Relaxed point defects in CdCa3O4 (I4/mmm)

Each is one defect in a periodic cell, named by the atoms that it adds and removes. Nearby atoms may have rearranged, and its site needn't be the most stable one. Unless it was free, the lattice is the bulk crystal's, which may come from another functional.

O in place of one Ca atom (Ca23Cd8O33, charge -3, atomic moments summing to 0.9 μB), relaxed in r2SCAN:
64
Lattice="-9.5452 0 0 0 -9.5452 0 -4.7726 -4.7726 9.5162" pbc="T T T"
Cd -9.541 -9.467 0.036
Cd -4.803 -9.504 0.016
Ca -2.29 -7.158 0.018
Cd -9.544 -4.849 0.033
Cd -4.805 -4.813 0.019
Ca -2.376 -2.386 0.033
Ca -7.215 -2.391 0.077
O -4.788 -2.388 0.074
O -6.848 -7.169 2.036
O -9.594 -9.705 2.312
Ca -2.336 -9.496 2.34
Ca -4.735 -7.159 2.289
O -2.504 -7.157 2.303
Ca -2.336 -4.818 2.34
O -9.598 -4.606 2.307
O -2.431 -2.384 2.336
O -4.778 -9.551 2.375
Ca -7.295 -9.339 2.372
Ca -7.312 -5.006 2.38
O -4.782 -4.77 2.376
Ca -9.547 -2.384 2.401
O -7.173 -2.373 2.374
Ca -4.823 -2.389 2.376
O -8.636 -7.138 3.527
Ca -9.537 -9.25 4.594
Cd -2.51 -7.158 4.608
Ca -9.539 -5.05 4.6
Ca -4.786 -9.569 4.702
O -2.418 -9.567 4.706
Ca -4.788 -4.746 4.701
O -2.421 -4.746 4.705
Cd -11.881 -2.384 4.695
O -9.55 -2.388 4.736
Cd -7.221 -2.386 4.694
O -4.781 -2.384 4.71
O -7.146 -9.564 4.771
O -4.777 -7.158 4.759
O -7.144 -4.746 4.772
Cd -7.024 -7.161 4.896
O -10.04 -7.152 5.235
Ca -9.536 -11.929 7.05
Ca -4.765 -11.931 7.031
O -11.921 -11.931 7.066
O -7.15 -11.93 7.125
Ca -7.177 -9.569 7.127
Ca -11.914 -9.498 7.076
O -9.539 -9.545 7.131
O -4.78 -9.534 7.057
Ca -11.915 -4.82 7.075
O -9.538 -4.77 7.131
O -4.78 -4.782 7.057
Ca -7.176 -4.747 7.128
O -7.167 -7.158 7.189
Ca -4.758 -7.158 7.186
O -12.018 -7.159 7.313
Ca -9.585 -7.159 7.312
O -4.761 -11.931 9.277
Ca -11.967 -11.934 9.414
O -9.481 -11.93 9.411
O -11.945 -9.548 9.475
O -7.171 -9.542 9.485
O -4.81 -7.156 9.499
O -11.942 -4.776 9.47
O -7.17 -4.775 9.486

O in place of one Cd atom (Ca24Cd7O33, charge -2), loosely relaxed in r2SCAN:
64
Lattice="-9.5452 0 0 0 -9.5452 0 -4.7726 -4.7726 9.5162" pbc="T T T"
Ca -7.224 -9.568 2.322
Ca -9.547 -7.285 2.289
Ca -2.36 -4.816 2.342
Ca -2.338 -9.583 2.354
O -7.159 -7.18 2.357
Ca -4.78 -7.212 2.386
O -2.399 -7.207 2.357
O -9.54 -4.789 2.41
Ca -7.177 -4.801 2.36
O -4.772 -4.805 2.371
O -7.16 -2.412 2.357
Ca -4.776 -2.399 2.368
O -2.391 -2.42 2.358
Ca -9.548 -2.342 2.362
O -4.774 -9.578 2.464
O -9.556 -9.599 2.61
O -9.548 -7.189 4.748
Cd -7.166 -7.194 4.749
O -4.777 -7.198 4.74
Cd -2.385 -7.19 4.749
Ca -9.552 -4.812 4.732
O -7.169 -4.805 4.731
Ca -4.772 -4.8 4.686
O -2.382 -4.806 4.731
Ca -9.542 -9.573 4.812
O -7.154 -9.579 4.774
Ca -4.778 -9.586 4.773
O -2.396 -9.577 4.776
O -9.549 -2.426 4.772
Cd -7.159 -2.417 4.756
O -4.777 -2.416 4.761
Cd -2.394 -2.422 4.756
O -4.782 -4.829 6.889
O -9.546 -4.808 7.042
Ca -9.553 -11.988 7.125
O -11.932 -11.949 7.15
Ca -11.948 -9.57 7.145
O -9.543 -9.58 7.129
O -4.765 -9.563 7.096
O -11.934 -7.182 7.148
Ca -9.548 -7.174 7.142
O -7.164 -7.191 7.148
Ca -4.777 -12.06 7.218
O -7.171 -11.978 7.151
Ca -7.131 -9.585 7.164
Ca -4.777 -7.119 7.152
Ca -11.996 -4.791 7.184
Ca -7.109 -4.809 7.156
O -13.957 -12.866 9.501
Ca -11.876 -11.987 9.513
Ca -7.251 -12.025 9.512
O -9.555 -11.897 9.513
O -5.061 -11.506 9.515
O -11.921 -9.569 9.511
Cd -9.541 -9.556 9.508
O -7.171 -9.555 9.511
Cd -14.285 -9.359 9.512
O -14.312 -7.204 9.515
O -9.539 -7.248 9.513
Ca -11.953 -7.125 9.512
Ca -7.123 -7.127 9.511
O -11.689 -4.829 9.51
Cd -9.532 -4.831 9.511
O -7.36 -4.808 9.513

O in place of one Cd atom (Ca24Cd7O33, charge -4), loosely relaxed in r2SCAN:
64
Lattice="-9.5452 0 0 0 -9.5452 0 -4.7726 -4.7726 9.5162" pbc="T T T"
O -7.13 -4.762 -0.001
Cd -4.807 -4.811 0.01
O -2.494 -4.731 0.004
Cd -4.635 -0.007 0.002
O -8.771 -8.674 0.784
Ca -7.389 -9.532 2.179
Ca -9.542 -7.32 2.227
Ca -4.797 -7.202 2.332
O -2.401 -7.184 2.337
Ca -7.185 -4.794 2.341
Ca -2.378 -4.806 2.334
O -7.188 -2.406 2.335
Ca -4.808 -2.368 2.334
O -2.426 -2.428 2.346
O -4.75 -9.56 2.427
Ca -2.328 -9.572 2.359
O -9.555 -4.78 2.434
O -4.776 -4.781 2.399
Ca -9.575 -2.369 2.376
O -7.097 -7.095 2.454
O -9.727 -9.776 2.827
Ca -4.821 -9.542 4.708
Cd -7.176 -7.188 4.74
O -4.757 -7.158 4.723
Cd -2.379 -7.2 4.726
Ca -9.545 -4.822 4.724
O -7.161 -4.764 4.729
Ca -4.779 -4.78 4.688
O -2.387 -4.798 4.712
Cd -7.199 -2.376 4.721
O -4.795 -2.387 4.705
Cd -2.389 -2.391 4.731
O -7.187 -9.563 4.798
O -2.448 -9.568 4.81
O -9.56 -7.19 4.791
O -9.567 -2.462 4.82
Ca -9.567 -9.574 4.891
O -4.777 -4.778 6.908
O -4.793 -9.475 6.97
O -9.495 -4.804 6.992
O -11.959 -11.961 7.113
Ca -4.796 -11.975 7.12
O -7.192 -11.95 7.12
O -11.942 -7.191 7.127
O -7.162 -7.169 7.142
Ca -4.774 -7.104 7.131
Ca -11.975 -4.795 7.142
Ca -7.105 -4.779 7.134
Ca -9.574 -11.996 7.179
Ca -11.996 -9.576 7.171
O -9.572 -9.576 7.167
Ca -7.133 -9.568 7.18
Ca -9.557 -7.149 7.174
O -4.949 -11.407 9.266
O -11.465 -4.943 9.326
Ca -12.127 -12.094 9.505
Ca -7.094 -11.971 9.494
O -9.525 -11.907 9.514
Cd -4.782 -9.374 9.514
O -9.511 -7.261 9.514
O -4.778 -7.236 9.496
Ca -11.952 -7.123 9.495
Ca -7.127 -7.123 9.513
O -7.262 -4.787 9.488

O in place of one Cd atom (Ca24Cd7O33, charge -1, atomic moments summing to 0.9 μB), loosely relaxed in r2SCAN:
64
Lattice="-9.5452 0 0 0 -9.5452 0 -4.7726 -4.7726 9.5162" pbc="T T T"
O -9.229 -8.211 0.056
Ca -9.544 -7.272 2.347
O -2.389 -7.199 2.346
O -4.772 -4.8 2.343
O -2.39 -2.411 2.35
Ca -7.225 -9.565 2.355
O -4.776 -9.573 2.428
Ca -2.337 -9.576 2.362
O -7.158 -7.18 2.35
Ca -4.776 -7.205 2.387
O -9.543 -4.8 2.395
Ca -7.18 -4.796 2.362
Ca -2.362 -4.806 2.35
O -7.158 -2.404 2.351
Ca -4.773 -2.399 2.373
Ca -9.547 -2.345 2.36
O -9.555 -9.594 2.62
O -4.775 -7.2 4.734
Ca -9.551 -4.805 4.737
O -7.173 -4.799 4.73
Ca -4.775 -4.802 4.676
O -2.381 -4.8 4.73
O -4.778 -2.41 4.748
Cd -2.393 -2.416 4.747
Ca -9.548 -9.576 4.829
O -7.154 -9.575 4.772
Ca -4.779 -9.58 4.768
O -2.401 -9.576 4.774
O -9.548 -7.182 4.756
Cd -7.162 -7.188 4.755
Cd -2.388 -7.187 4.754
O -9.552 -2.425 4.775
Cd -7.164 -2.414 4.751
O -4.784 -4.823 6.884
Ca -9.556 -11.98 7.122
Ca -11.956 -9.574 7.143
O -4.773 -9.577 7.115
Ca -9.551 -7.174 7.131
Ca -4.777 -7.115 7.148
Ca -12 -4.796 7.148
O -9.554 -4.803 7.073
Ca -7.108 -4.807 7.14
Ca -4.778 -12.056 7.156
O -11.942 -11.959 7.161
O -7.168 -11.974 7.159
O -9.546 -9.574 7.159
Ca -7.133 -9.58 7.153
O -11.935 -7.181 7.155
O -7.166 -7.187 7.152
Ca -11.894 -11.972 9.513
Ca -7.23 -11.998 9.512
O -9.558 -11.923 9.512
O -4.946 -11.597 9.496
O -11.921 -9.568 9.511
Cd -9.541 -9.553 9.51
O -7.166 -9.57 9.51
Cd -14.295 -9.376 9.511
O -14.312 -7.208 9.512
O -9.546 -7.207 9.51
Ca -11.969 -7.135 9.511
Ca -7.113 -7.129 9.51
O -11.671 -4.796 9.509
Cd -9.527 -4.826 9.508
O -7.377 -4.79 9.508

O in place of one Cd atom (Ca24Cd7O33, charge -3, atomic moments summing to 0.9 μB), loosely relaxed in r2SCAN:
64
Lattice="-9.5452 0 0 0 -9.5452 0 -4.7726 -4.7726 9.5162" pbc="T T T"
Ca -7.389 -7.318 0.007
Cd -4.778 -4.823 -0.001
O -9.338 -8.672 0.849
Ca -7.384 -9.535 2.218
Ca -2.247 -9.556 2.284
Ca -4.781 -7.202 2.316
Ca -7.159 -4.792 2.333
Ca -2.393 -4.791 2.334
O -7.171 -2.397 2.332
Ca -4.785 -2.351 2.327
O -2.394 -2.409 2.34
O -4.749 -9.55 2.408
Ca -9.56 -7.165 2.413
O -2.383 -7.167 2.36
O -7.149 -7.148 2.385
O -9.548 -4.783 2.447
O -4.773 -4.778 2.38
Ca -9.555 -2.405 2.369
O -9.582 -9.763 2.781
Ca -4.787 -9.538 4.694
Cd -7.151 -7.188 4.746
O -4.768 -7.159 4.717
Cd -2.398 -7.192 4.748
O -7.163 -4.781 4.721
Ca -4.776 -4.784 4.674
O -2.383 -4.789 4.718
Cd -7.182 -2.378 4.719
O -4.779 -2.386 4.685
Cd -2.377 -2.387 4.727
O -7.165 -9.557 4.764
O -2.402 -9.563 4.773
O -9.55 -7.183 4.794
Ca -9.544 -4.79 4.761
O -9.553 -2.448 4.816
Ca -9.552 -9.586 4.894
O -4.768 -4.769 6.902
O -4.777 -9.483 6.977
O -9.532 -4.806 7.037
O -11.946 -11.969 7.132
O -7.165 -11.958 7.124
Ca -4.783 -11.961 7.055
O -11.937 -7.185 7.136
O -7.159 -7.176 7.138
Ca -4.775 -7.1 7.142
Ca -11.975 -4.797 7.136
Ca -7.103 -4.787 7.141
Ca -9.556 -11.983 7.198
Ca -11.974 -9.586 7.165
O -9.549 -9.574 7.162
Ca -7.123 -9.576 7.16
Ca -9.548 -7.162 7.162
O -4.797 -11.485 9.244
O -11.657 -4.844 9.429
Ca -6.987 -12.038 9.507
O -9.519 -11.916 9.515
O -11.888 -9.55 9.513
O -7.209 -9.54 9.512
Cd -4.772 -9.414 9.486
O -4.77 -7.266 9.504
O -9.536 -7.243 9.502
Ca -11.955 -7.133 9.494
Ca -7.126 -7.128 9.502
Cd -9.513 -4.777 9.513
O -7.347 -4.816 9.463

Ca in place of one O atom (Ca25Cd8O31, charge +2), loosely relaxed in r2SCAN:
64
Lattice="-9.5452 0 0 0 -9.5452 0 -4.7726 -4.7726 9.5162" pbc="T T T"
O -4.787 -7.244 0
Ca -7.006 -7.038 0.039
Cd -0.007 -5.162 0.002
O -2.556 -4.741 0.003
Ca -2.578 -7.021 0.05
Cd -9.553 -0.878 0.633
O -4.781 -9.495 2.269
Ca -4.78 -2.362 2.288
O -7.229 -2.344 2.3
O -2.333 -2.346 2.308
Ca -7.177 -9.507 2.395
Ca -2.386 -9.509 2.405
O -7.174 -7.14 2.37
Ca -4.784 -7.093 2.385
O -2.386 -7.139 2.369
Ca -7.176 -4.76 2.387
Ca -2.386 -4.757 2.391
O -4.781 -4.74 2.366
O -9.556 -9.519 2.554
Ca -9.552 -7.119 2.575
O -9.554 -4.827 2.589
Ca -9.552 -2.625 2.641
O -4.781 -2.307 4.539
Ca -4.781 -9.416 4.611
Cd -7.173 -11.902 4.709
Cd -2.38 -11.902 4.713
O -7.162 -9.551 4.745
O -2.397 -9.545 4.747
O -4.784 -7.089 4.706
Ca -4.781 -4.726 4.679
Ca -9.551 -9.54 4.831
O -9.552 -7.156 4.84
Cd -7.158 -7.131 4.778
Cd -2.406 -7.126 4.781
O -7.173 -4.708 4.759
O -2.39 -4.711 4.763
O -9.546 -11.944 4.871
Ca -9.556 -4.804 4.868
Ca -4.766 -11.622 6.662
O -4.779 -9.426 6.878
O -4.784 -4.682 6.958
Ca -11.964 -9.499 7.125
O -9.551 -9.545 7.129
Ca -7.138 -9.504 7.128
Ca -4.78 -7.141 7.081
Ca -7.16 -4.756 7.087
Ca -11.959 -4.748 7.105
O -12.054 -11.914 7.221
Ca -9.554 -11.898 7.16
Ca -9.553 -7.158 7.157
O -11.94 -7.112 7.158
O -7.166 -7.117 7.155
O -9.554 -4.736 7.213
O -7.019 -11.928 7.253
Ca -4.833 -13.098 8.769
Cd -9.517 -14.306 9.501
O -12.435 -14.152 9.496
O -6.73 -14.187 9.504
O -11.787 -9.514 9.515
Cd -9.558 -9.471 9.503
O -4.783 -7.593 9.453
Ca -11.926 -7.245 9.482
Ca -7.182 -7.243 9.483
O -9.556 -7.023 9.485

Ca in place of one O atom (Ca25Cd8O31, charge +4), loosely relaxed in r2SCAN:
64
Lattice="-9.5452 0 0 0 -9.5452 0 -4.7726 -4.7726 9.5162" pbc="T T T"
O -7.281 -4.805 0.004
O -2.3 -4.802 0.012
Ca -6.986 -7.086 0.068
Ca -2.638 -7.081 0.094
Cd -9.528 -0.691 0.687
Ca -4.781 -2.362 2.249
O -4.782 -9.499 2.259
O -4.784 -4.768 2.257
O -7.233 -2.355 2.273
O -2.33 -2.359 2.282
Ca -7.167 -9.524 2.442
Ca -2.39 -9.528 2.435
O -7.204 -7.156 2.378
O -2.37 -7.157 2.382
Ca -4.794 -7.124 2.399
O -9.555 -4.875 2.411
Ca -7.179 -4.774 2.38
Ca -2.386 -4.772 2.382
Ca -9.553 -2.597 2.605
O -9.551 -9.53 2.658
Ca -9.558 -7.174 2.655
O -4.78 -2.334 4.461
Ca -4.781 -9.415 4.63
Ca -4.782 -4.744 4.641
Cd -7.169 -2.377 4.642
Cd -2.363 -2.377 4.639
O -4.789 -7.112 4.706
O -7.185 -4.698 4.737
O -2.381 -4.707 4.738
O -7.136 -9.604 4.797
O -2.422 -9.59 4.792
Cd -7.16 -7.144 4.799
Cd -2.407 -7.139 4.795
Ca -9.558 -4.807 4.841
O -9.536 -11.967 4.868
Ca -9.547 -9.569 4.892
O -9.55 -7.166 4.859
Ca -4.712 -11.631 6.527
O -4.779 -4.701 6.918
Ca -11.959 -9.508 7.144
O -4.768 -9.475 7.064
O -7.165 -7.132 7.149
Ca -4.785 -7.108 7.073
Ca -11.965 -4.76 7.086
Ca -7.169 -4.757 7.067
Ca -9.621 -11.93 7.159
O -9.543 -9.574 7.241
Ca -7.123 -9.548 7.156
Ca -9.548 -7.153 7.161
O -11.937 -7.127 7.15
O -9.554 -4.736 7.223
O -12.107 -11.926 7.289
O -6.818 -11.954 7.397
Ca -4.904 -13.028 8.604
O -4.784 -7.365 9.433
O -12.414 -14.105 9.489
O -6.705 -14.139 9.513
O -9.58 -11.982 9.515
Cd -9.557 -9.483 9.505
Cd -4.791 -9.529 9.508
Ca -11.948 -7.207 9.474
Ca -7.16 -7.185 9.475
O -9.559 -7.088 9.468
Cd -9.595 -4.782 9.502

Ca in place of one O atom (Ca25Cd8O31, charge +3, atomic moments summing to 0.5 μB), loosely relaxed in r2SCAN:
64
Lattice="-9.5452 0 0 0 -9.5452 0 -4.7726 -4.7726 9.5162" pbc="T T T"
O -4.803 -7.227 0.002
Ca -7.015 -7.065 0.046
Cd -0.012 -4.945 0.004
O -2.438 -4.763 0.01
Ca -2.612 -7.042 0.083
Cd -9.542 -0.786 0.653
O -4.782 -9.498 2.269
O -4.782 -4.753 2.312
Ca -4.78 -2.36 2.273
O -2.332 -2.351 2.304
O -7.228 -2.345 2.285
Ca -7.173 -9.511 2.413
Ca -2.389 -9.519 2.425
O -7.186 -7.145 2.374
Ca -4.794 -7.111 2.394
O -2.38 -7.146 2.38
Ca -7.173 -4.764 2.38
Ca -2.39 -4.759 2.39
O -9.555 -4.847 2.488
O -9.556 -9.53 2.604
Ca -9.553 -7.15 2.601
Ca -9.55 -2.606 2.621
O -4.781 -2.32 4.506
Ca -4.779 -9.419 4.631
O -4.786 -7.106 4.71
O -7.179 -4.702 4.742
Ca -4.779 -4.739 4.656
Cd -7.166 -2.366 4.673
Cd -2.364 -2.365 4.684
O -7.147 -9.577 4.77
O -2.408 -9.565 4.772
O -9.548 -7.16 4.843
Cd -7.16 -7.14 4.786
Cd -2.403 -7.131 4.787
Ca -9.558 -4.807 4.846
O -2.384 -4.708 4.752
O -9.53 -11.957 4.87
Ca -9.546 -9.553 4.858
Ca -4.723 -11.639 6.596
O -4.783 -4.697 6.93
O -4.771 -9.459 6.988
Ca -11.953 -9.498 7.134
Ca -7.131 -9.528 7.145
O -7.164 -7.127 7.149
Ca -4.781 -7.124 7.08
Ca -7.171 -4.764 7.065
Ca -11.966 -4.749 7.102
O -12.057 -11.912 7.234
Ca -9.578 -11.917 7.162
O -9.543 -9.559 7.187
Ca -9.549 -7.154 7.158
O -11.936 -7.116 7.151
O -9.554 -4.738 7.216
O -6.904 -11.951 7.34
Ca -4.926 -13.069 8.684
O -4.784 -7.487 9.447
O -6.743 -14.182 9.512
O -12.45 -14.115 9.485
O -11.907 -9.536 9.515
Cd -9.562 -9.477 9.507
Ca -11.936 -7.224 9.476
Ca -7.173 -7.216 9.48
O -9.557 -7.056 9.478
Cd -9.529 -4.771 9.503

Cd in place of one O atom (Ca24Cd9O31, charge +2), loosely relaxed in r2SCAN:
64
Lattice="-9.5452 0 0 0 -9.5452 0 -4.7726 -4.7726 9.5162" pbc="T T T"
O -4.774 -9.521 2.342
O -7.194 -7.158 2.333
O -2.349 -7.157 2.336
O -4.773 -4.789 2.341
O -7.176 -2.385 2.338
Ca -4.773 -2.383 2.335
O -2.371 -2.384 2.339
O -9.547 -9.527 2.412
Ca -7.175 -9.536 2.372
Ca -2.373 -9.534 2.372
Ca -4.775 -7.156 2.418
O -9.547 -4.788 2.406
Ca -7.176 -4.781 2.369
Ca -2.372 -4.781 2.37
Ca -9.546 -2.379 2.412
Ca -9.546 -7.161 2.704
O -4.776 -2.386 4.62
Ca -4.775 -9.522 4.694
O -4.775 -7.157 4.738
Ca -4.774 -4.795 4.691
Cd -7.18 -2.385 4.694
Cd -2.368 -2.385 4.695
O -9.546 -11.931 4.761
Ca -9.545 -9.566 4.809
O -7.16 -9.545 4.753
O -2.388 -9.544 4.752
Cd -11.95 -7.157 4.808
Cd -7.142 -7.157 4.81
Ca -9.546 -4.75 4.804
O -7.16 -4.771 4.752
O -2.388 -4.771 4.751
O -9.543 -7.158 4.877
Ca -4.775 -11.936 6.785
Ca -9.548 -11.93 7.083
Ca -11.948 -9.554 7.134
Ca -7.143 -9.554 7.136
O -4.773 -9.561 7.094
Ca -4.775 -7.154 7.089
Ca -11.947 -4.762 7.132
Ca -7.144 -4.762 7.135
O -4.773 -4.752 7.086
O -11.975 -11.931 7.166
O -7.124 -11.931 7.174
O -9.546 -9.564 7.162
O -11.95 -7.158 7.165
Ca -9.548 -7.157 7.167
O -7.146 -7.158 7.165
O -9.547 -4.751 7.156
O -11.964 -14.297 9.508
O -7.132 -14.297 9.511
Ca -11.668 -11.938 9.509
O -9.55 -11.927 9.508
Ca -7.433 -11.933 9.514
Cd -4.782 -11.891 9.497
O -11.972 -9.562 9.51
O -7.119 -9.565 9.513
Cd -9.551 -9.488 9.508
Cd -4.772 -9.292 9.512
Ca -11.907 -7.151 9.51
O -9.547 -7.158 9.509
Ca -7.186 -7.155 9.509
O -4.774 -7.139 9.508
Cd -4.775 -4.976 9.511
Cd -9.544 -4.828 9.508

Cd in place of one O atom (Ca24Cd9O31, charge +4), loosely relaxed in r2SCAN:
64
Lattice="-9.5452 0 0 0 -9.5452 0 -4.7726 -4.7726 9.5162" pbc="T T T"
O -4.895 -7.139 0.002
O -2.312 -4.735 0.021
O -2.428 -9.465 0.064
Ca -2.752 -6.947 0.17
Cd -9.071 -0.511 0.585
O -7.218 -7.17 2.343
Ca -7.182 -4.779 2.348
O -4.786 -4.759 2.296
Ca -4.755 -2.352 2.304
O -2.352 -2.359 2.347
O -7.215 -2.336 2.268
O -4.749 -9.496 2.359
Ca -2.383 -9.523 2.436
Ca -4.824 -7.126 2.418
O -2.375 -7.135 2.394
O -9.562 -4.833 2.366
Ca -2.399 -4.738 2.396
Ca -7.049 -9.514 2.509
Ca -9.568 -2.515 2.513
O -9.533 -9.522 2.561
Ca -9.561 -7.156 2.578
Cd -7.151 -2.381 4.627
O -4.796 -2.339 4.577
Ca -4.736 -9.453 4.71
O -4.804 -7.115 4.741
O -7.187 -4.721 4.682
Ca -4.779 -4.746 4.651
O -2.4 -4.726 4.745
Cd -11.889 -2.365 4.693
O -9.492 -11.947 4.814
O -11.925 -9.554 4.788
O -7.124 -9.592 4.815
O -9.528 -7.156 4.809
Cd -7.161 -7.176 4.765
Cd -2.403 -7.136 4.788
Ca -9.599 -4.781 4.763
Ca -9.527 -9.557 4.859
Ca -4.641 -11.72 6.713
Ca -7.331 -4.859 6.906
O -4.761 -4.682 6.975
Ca -9.584 -11.933 7.139
Ca -11.914 -9.515 7.133
O -4.749 -9.494 7.121
Ca -9.557 -7.17 7.137
O -11.938 -7.137 7.143
O -7.151 -7.136 7.142
Ca -4.77 -7.118 7.106
Ca -11.939 -4.754 7.109
O -9.573 -4.754 7.134
O -11.953 -11.912 7.165
O -9.516 -9.565 7.204
Ca -7.117 -9.542 7.168
O -6.91 -11.983 7.436
Cd -5.59 -13.276 8.642
O -11.895 -14.274 9.508
Ca -11.869 -11.916 9.512
O -12.041 -9.59 9.503
Cd -9.586 -9.475 9.506
Cd -4.788 -9.464 9.502
Ca -11.843 -7.252 9.463
O -4.772 -7.226 9.495
O -9.525 -7.129 9.482
Ca -7.153 -7.129 9.512
Cd -9.557 -4.776 9.511

Cd in place of one O atom (Ca24Cd9O31, charge +1, atomic moments summing to 0.7 μB), relaxed in r2SCAN:
64
Lattice="-9.5452 0 0 0 -9.5452 0 -4.7726 -4.7726 9.5162" pbc="T T T"
Cd -9.543 -0.185 -0.001
O -7.197 -7.157 2.331
O -2.347 -7.156 2.332
O -7.174 -2.384 2.341
Ca -4.774 -2.385 2.331
O -2.375 -2.383 2.342
Ca -7.177 -9.539 2.368
O -4.773 -9.523 2.369
Ca -2.37 -9.538 2.369
Ca -4.774 -7.156 2.408
Ca -7.18 -4.777 2.365
O -4.774 -4.791 2.369
Ca -2.368 -4.776 2.366
Ca -9.547 -2.383 2.424
O -9.546 -9.556 2.486
O -9.546 -4.763 2.481
Ca -9.546 -7.164 2.714
O -4.776 -2.385 4.619
Ca -4.774 -9.52 4.693
O -4.774 -7.155 4.723
Ca -4.775 -4.791 4.691
Cd -7.181 -2.385 4.698
Cd -2.369 -2.385 4.7
O -9.547 -11.931 4.777
Ca -9.546 -9.567 4.81
O -7.16 -9.544 4.752
O -2.388 -9.543 4.752
Cd -11.952 -7.157 4.804
Cd -7.141 -7.157 4.806
O -7.16 -4.771 4.751
O -2.388 -4.771 4.751
Ca -9.546 -4.75 4.808
O -9.546 -7.157 4.881
Ca -4.775 -11.93 6.785
O -4.775 -9.529 7.016
O -4.775 -4.776 7.018
Ca -9.547 -11.93 7.092
O -9.549 -9.564 7.13
Ca -11.953 -9.549 7.136
Ca -7.143 -9.548 7.136
Ca -4.774 -7.152 7.076
Ca -11.952 -4.766 7.135
O -9.548 -4.75 7.128
Ca -7.142 -4.765 7.136
O -11.974 -11.931 7.171
O -7.123 -11.93 7.173
O -11.946 -7.157 7.162
Ca -9.547 -7.157 7.17
O -7.148 -7.156 7.163
Ca -11.664 -11.938 9.51
O -9.548 -11.929 9.508
Ca -7.431 -11.93 9.509
Cd -4.774 -11.906 9.509
O -11.878 -9.536 9.509
Cd -9.549 -9.485 9.507
O -7.221 -9.531 9.511
Cd -4.777 -9.322 9.503
Ca -11.899 -7.154 9.51
O -9.547 -7.156 9.508
Ca -7.195 -7.154 9.51
O -4.774 -7.144 9.508
O -11.872 -4.782 9.508
Cd -9.544 -4.829 9.507
O -7.217 -4.777 9.51

Cd in place of one O atom (Ca24Cd9O31, charge +3, atomic moments summing to 0.6 μB), loosely relaxed in r2SCAN:
64
Lattice="-9.5452 0 0 0 -9.5452 0 -4.7726 -4.7726 9.5162" pbc="T T T"
O -4.934 -7.139 0.004
O -2.345 -4.735 0.022
O -7.109 -0.013 0.012
Ca -2.813 -6.932 0.176
Cd -9.158 -0.504 0.467
O -4.745 -9.505 2.349
O -4.783 -4.773 2.32
O -7.19 -2.376 2.29
Ca -4.756 -2.368 2.296
O -2.35 -2.362 2.338
Ca -2.376 -9.527 2.397
O -7.222 -7.183 2.351
Ca -4.847 -7.134 2.425
O -2.402 -7.138 2.393
O -9.563 -4.846 2.379
Ca -7.181 -4.791 2.367
Ca -2.397 -4.739 2.408
O -9.522 -9.57 2.526
Ca -7.079 -9.547 2.474
Ca -9.571 -7.177 2.534
Ca -9.549 -2.507 2.487
O -4.789 -2.345 4.556
Ca -4.743 -9.448 4.689
O -7.173 -4.734 4.73
Ca -4.782 -4.748 4.689
Cd -11.869 -2.369 4.687
Cd -7.155 -2.387 4.657
O -11.927 -9.552 4.77
Ca -9.526 -9.562 4.826
O -7.124 -9.586 4.803
O -9.54 -7.169 4.794
Cd -7.17 -7.164 4.781
O -4.801 -7.112 4.754
Cd -2.401 -7.139 4.786
Ca -9.57 -4.794 4.779
O -2.398 -4.735 4.759
O -9.494 -2.41 4.804
Ca -4.624 -11.711 6.67
Ca -7.238 -4.811 7.03
O -11.941 -11.909 7.14
Ca -9.564 -11.934 7.135
Ca -11.911 -9.513 7.128
O -4.751 -9.496 7.098
Ca -9.543 -7.156 7.135
Ca -4.774 -7.118 7.12
Ca -11.942 -4.753 7.126
O -9.554 -4.755 7.139
O -4.794 -4.643 7.069
O -9.523 -9.559 7.18
Ca -7.126 -9.531 7.16
O -11.938 -7.136 7.152
O -7.15 -7.139 7.151
O -6.979 -11.945 7.384
Cd -5.477 -12.954 8.773
O -7.131 -14.222 9.512
Ca -11.913 -11.945 9.509
O -12.029 -9.603 9.505
Cd -9.614 -9.478 9.504
Cd -4.798 -9.531 9.497
O -14.309 -7.279 9.511
Ca -11.856 -7.249 9.482
O -9.522 -7.146 9.479
Ca -7.147 -7.132 9.505
Cd -9.537 -4.78 9.504
